Relaxed structures from a DFT study of these cases:
- a top Ti atom (originally bonded to 4 O and 2 F) carrying 1 hfac (the surface has 1 F fewer) on fluorinated anatase TiO2(101), with 10.3 F per nm²
- a top Ti atom (originally bonded to 4 O and 2 F) carrying 2 hfac (the surface has 2 F fewer) on fluorinated anatase TiO2(101), with 10.3 F per nm²
- the reaction Ti* + 4 F* → Ti vacancy + TiF4(g) at a top Ti atom (originally bonded to 4 O and 2 F) on fluorinated anatase TiO2(101), with 10.3 F per nm²
- the reaction Ti* + 4 F* + 2 Hhfac(g) → Ti vacancy + TiF2(hfac)2(g) + 2 HF(g) at a top Ti atom (originally bonded to 4 O and 2 F) on fluorinated anatase TiO2(101), with 10.3 F per nm²
- the reaction Ti(hfac)* + F* + Hhfac(g) → Ti(hfac)2* + HF(g) at a top Ti atom (originally bonded to 4 O and 2 F) on fluorinated anatase TiO2(101), with 10.3 F per nm²
- the reaction Ti(hfac)2* + 2 F* → Ti vacancy + TiF2(hfac)2(g) at a top Ti atom (originally bonded to 4 O and 2 F) on fluorinated anatase TiO2(101), with 10.3 F per nm²

They can include metastable forms and reference structures, such as a clean host or a free molecule. Learned potentials proposed many of the starting structures, and made any amorphous part.

A slab (C10F34H2O88Ti48), relaxed in r2SCAN+rVV10 with the first 42 atoms held:
182
Lattice="11.3252 0 0 0 10.2475 0 0 0 35" pbc="T T F"
F 3.767 3.546 6.002
F 7.538 3.544 6.002
F 11.314 3.545 6
F 1.879 8.669 6.002
F 5.65 8.667 6.001
F 9.429 8.669 6.001
F 3.764 1.224 7.089
F 7.542 1.224 7.09
F 11.317 1.224 7.089
F 1.877 6.347 7.089
F 5.652 6.347 7.089
F 9.429 6.348 7.089
Ti 3.766 3.128 7.697
Ti 7.542 3.128 7.697
Ti 11.317 3.127 7.695
Ti 1.878 8.25 7.697
Ti 5.652 8.25 7.696
Ti 9.428 8.251 7.696
O 1.878 3.411 7.979
O 5.653 3.412 7.981
O 9.428 3.411 7.98
O 3.765 8.535 7.982
O 7.541 8.535 7.98
O 11.316 8.536 7.98
O 3.765 4.921 8.495
O 7.541 4.921 8.493
O 11.316 4.92 8.493
O 1.878 10.044 8.495
O 5.653 10.044 8.493
O 9.428 10.045 8.494
Ti 3.766 0.142 8.724
Ti 7.541 0.141 8.724
Ti 11.317 0.142 8.724
Ti 1.879 5.265 8.725
Ti 5.654 5.265 8.725
Ti 9.43 5.266 8.725
O 3.767 1.957 9.402
O 7.542 1.957 9.403
O 11.316 1.958 9.403
O 1.879 7.081 9.402
O 5.655 7.081 9.403
O 9.43 7.081 9.403
O 1.871 4.923 10.572
O 5.65 4.926 10.564
O 9.429 4.926 10.568
O 3.77 10.047 10.564
O 7.548 10.045 10.561
O 11.321 10.049 10.572
Ti 3.759 1.681 11.264
Ti 7.54 1.666 11.276
Ti 11.31 1.682 11.267
Ti 1.881 6.802 11.267
Ti 5.67 6.809 11.268
Ti 9.423 6.801 11.266
O 1.871 2.031 11.463
O 5.645 2.024 11.461
O 9.429 2.026 11.464
O 7.548 7.149 11.464
O 3.77 7.151 11.46
O 11.32 7.152 11.467
O 3.756 3.503 12.032
O 7.539 3.505 12.021
O 11.313 3.503 12.037
O 1.881 8.626 12.027
O 5.66 8.63 12.029
O 9.437 8.629 12.036
Ti 1.871 3.86 12.221
Ti 5.652 3.855 12.199
Ti 9.421 3.856 12.224
Ti 3.773 8.975 12.204
Ti 7.55 9.006 12.238
Ti 11.319 8.981 12.208
O 3.725 0.584 12.898
O 7.534 0.59 12.9
O 11.307 0.588 12.917
O 1.889 5.712 12.912
O 5.663 5.712 12.9
O 9.443 5.709 12.909
O 5.651 3.545 14.065
O 1.856 3.559 14.115
O 9.417 3.55 14.098
O 0.021 8.678 14.105
O 3.78 8.67 14.085
O 7.564 8.687 14.092
Ti 3.742 0.292 14.764
Ti 7.526 0.256 14.836
Ti 11.295 0.29 14.783
Ti 1.898 5.416 14.785
Ti 5.685 5.418 14.771
Ti 9.422 5.411 14.781
O 5.627 0.636 14.93
O 1.849 0.644 15.001
O 9.419 0.654 14.968
O 0.009 5.755 14.986
O 3.784 5.783 14.954
O 7.551 5.764 14.966
O 3.739 2.113 15.52
O 1.892 7.244 15.538
O 9.455 7.239 15.53
O 7.523 2.113 15.558
O 11.307 2.121 15.567
O 5.665 7.239 15.565
Ti 1.861 2.476 15.746
Ti 5.636 2.456 15.68
Ti 0.002 7.581 15.706
Ti 3.791 7.595 15.713
Ti 9.412 2.464 15.751
Ti 7.561 7.623 15.783
O 5.636 4.295 16.372
O 9.438 4.344 16.429
O 11.22 9.443 16.449
O 3.711 9.474 16.403
O 7.49 9.501 16.436
O 1.966 4.371 16.463
O 1.872 2.226 17.643
O 5.579 2.171 17.579
O 9.42 2.188 17.621
O 0.081 7.274 17.628
O 3.754 7.343 17.623
O 7.655 7.362 17.573
Ti 5.738 3.973 18.211
Ti 3.707 9.216 18.246
Ti 1.956 4.028 18.293
Ti 9.3 4.044 18.262
Ti 11.253 9.173 18.284
F 5.688 5.937 18.388
Ti 7.491 8.966 18.369
O 5.587 9.536 18.429
O 7.538 4.109 18.47
O 0.09 4.458 18.492
O 1.806 9.532 18.463
O 3.815 4.428 18.628
O 9.359 9.451 18.604
F 9.494 5.889 18.861
O 11.25 0.732 19.019
O 7.496 0.79 19.043
O 3.697 0.756 19.054
Ti 5.637 1.035 19.249
Ti 0.152 6.186 19.19
Ti 3.929 6.26 19.242
Ti 1.815 1.037 19.319
Ti 9.334 1.044 19.292
O 1.97 5.915 19.287
F 1.855 2.939 19.947
F 5.614 2.935 19.889
F 9.554 2.988 19.905
F 11.297 8.04 19.927
F 3.593 8.162 19.889
O 7.089 8.125 20.051
O 4.971 6.193 20.716
F 1.752 0.609 21.019
F 5.601 0.622 20.984
F 9.338 0.719 21.038
O 10.904 5.628 21.019
O 7.862 5.519 21.213
Ti 6.54 7.045 21.281
C 10.732 4.88 22.004
F 1.781 4.843 22.141
C 8.243 4.844 22.215
O 5.482 8.254 22.417
F 0.719 3.014 22.63
F 6.446 3.352 22.592
C 9.525 4.479 22.59
O 8.026 7.632 22.59
C 0.683 4.347 22.703
F 10.469 8.769 22.711
F 3.591 10.053 22.835
C 7.087 4.388 23.122
C 8.148 8.763 23.137
C 5.825 9.292 23.057
F 6.196 5.425 23.205
C 7.123 9.669 23.372
H 9.613 3.854 23.468
C 9.567 9.051 23.646
C 4.65 10.1 23.623
F 4.988 1.129 23.833
H 7.314 0.356 23.872
F 9.718 0.077 24.023
F 0.678 4.693 24
F 7.452 4.079 24.362
F 9.815 8.269 24.713
F 4.314 9.562 24.815

A molecule (C10F14H2O4Ti), relaxed in r2SCAN+rVV10:
31
C10F14H2O4Ti
Ti 0.053 -1.417 1.372
F 1.235 -1.665 2.647
F -1.068 -2.745 1.622
O -0.921 -0.032 2.381
C -1.615 0.969 2.033
C -1.995 1.88 3.206
F -2.699 1.191 4.108
F -2.729 2.926 2.81
F -0.89 2.343 3.797
C -2.041 1.269 0.752
C -1.783 0.366 -0.284
C -2.297 0.666 -1.7
F -1.245 0.83 -2.518
F -3.038 1.778 -1.749
F -3.029 -0.35 -2.158
O -1.145 -0.707 -0.192
H -2.619 2.159 0.567
O 1.011 -2.344 -0.081
C 1.654 -1.937 -1.095
C 2.042 -3.065 -2.058
F 2.812 -3.957 -1.428
F 0.943 -3.688 -2.493
F 2.712 -2.606 -3.121
C 2.021 -0.632 -1.367
C 1.757 0.365 -0.423
C 2.201 1.81 -0.697
F 1.108 2.581 -0.819
F 2.932 2.277 0.314
F 2.913 1.919 -1.823
O 1.163 0.214 0.67
H 2.558 -0.397 -2.271
